Relaxed point defects in TiNb2C2 (C2/c)

Each is one defect in a periodic cell, named by the atoms that it adds and removes. Nearby atoms may have rearranged, and its site needn't be the most stable one. Unless it was free, the lattice is the bulk crystal's, which may come from another functional.

Br in place of one C atom (BrC23Nb24Ti12), relaxed in r2SCAN:
60
Lattice="-3.4827 0 10.177 -9.8015 -4.7149 5.1083 19.6031 0 -10.2166" pbc="T T T"
Ti 12.913 -0.643 -6.391
C 11.172 -0.786 -5.122
Nb 9.373 -0.662 -3.845
Nb 14.747 -0.658 -3.834
Ti 9.16 -4.066 -3.691
Nb 12.192 -2.207 -3.725
C 7.572 -0.79 -2.566
C 7.532 -3.934 -2.509
C 12.949 -0.716 -2.516
Nb 5.786 -4.084 -1.277
Nb 3.206 -2.372 -1.344
Nb 8.457 -2.365 -1.26
Ti 5.845 -0.64 -1.298
Ti 11.176 -0.628 -1.285
C 3.998 -3.946 -0.005
C 9.374 -3.919 -0.023
C 4.077 -0.764 -0.034
C 9.433 -0.782 -0.035
C 14.783 -0.759 -0.025
Nb 4.987 -2.34 1.195
Nb 10.333 -2.333 1.217
Nb 12.956 -0.657 1.246
Nb 7.635 -0.636 1.233
Ti 7.636 -4.059 1.252
Ti 2.243 -4.009 1.259
Nb -0.522 -2.342 1.333
Nb 2.449 -1.017 1.513
C 0.491 -3.945 2.535
C 5.867 -3.916 2.514
C 11.173 -0.791 2.53
C 5.812 -0.716 2.494
C 0.429 -0.772 2.555
Nb 6.715 -2.227 3.617
Nb -6.523 -4.054 3.71
Nb -1.306 -4.066 3.812
Nb 4.062 -4.004 3.818
Nb -3.941 -2.371 3.795
Nb 1.315 -2.363 3.841
Ti 4.055 -0.659 3.789
Ti -1.325 -0.646 3.855
C -3.103 -3.916 5.093
C 2.244 -3.922 5.088
C -3.068 -0.787 5.092
C 2.316 -0.779 5.061
Br -8.514 -4.042 5.166
Nb -2.118 -2.336 6.326
Nb 0.519 -0.646 6.325
Ti 0.504 -4.073 6.353
Ti -4.849 -4.037 6.354
Nb 3.123 -2.335 6.38
C -6.605 -3.935 7.641
C -1.232 -3.934 7.614
C -1.28 -0.775 7.627
Ti -3.185 -0.92 8.707
Nb -8.428 -4.046 8.903
Nb -3.039 -3.993 8.906
Nb -5.761 -2.365 8.966
C -4.842 -3.949 10.193
Ti -6.595 -4.084 11.441
C -8.291 -3.929 12.675
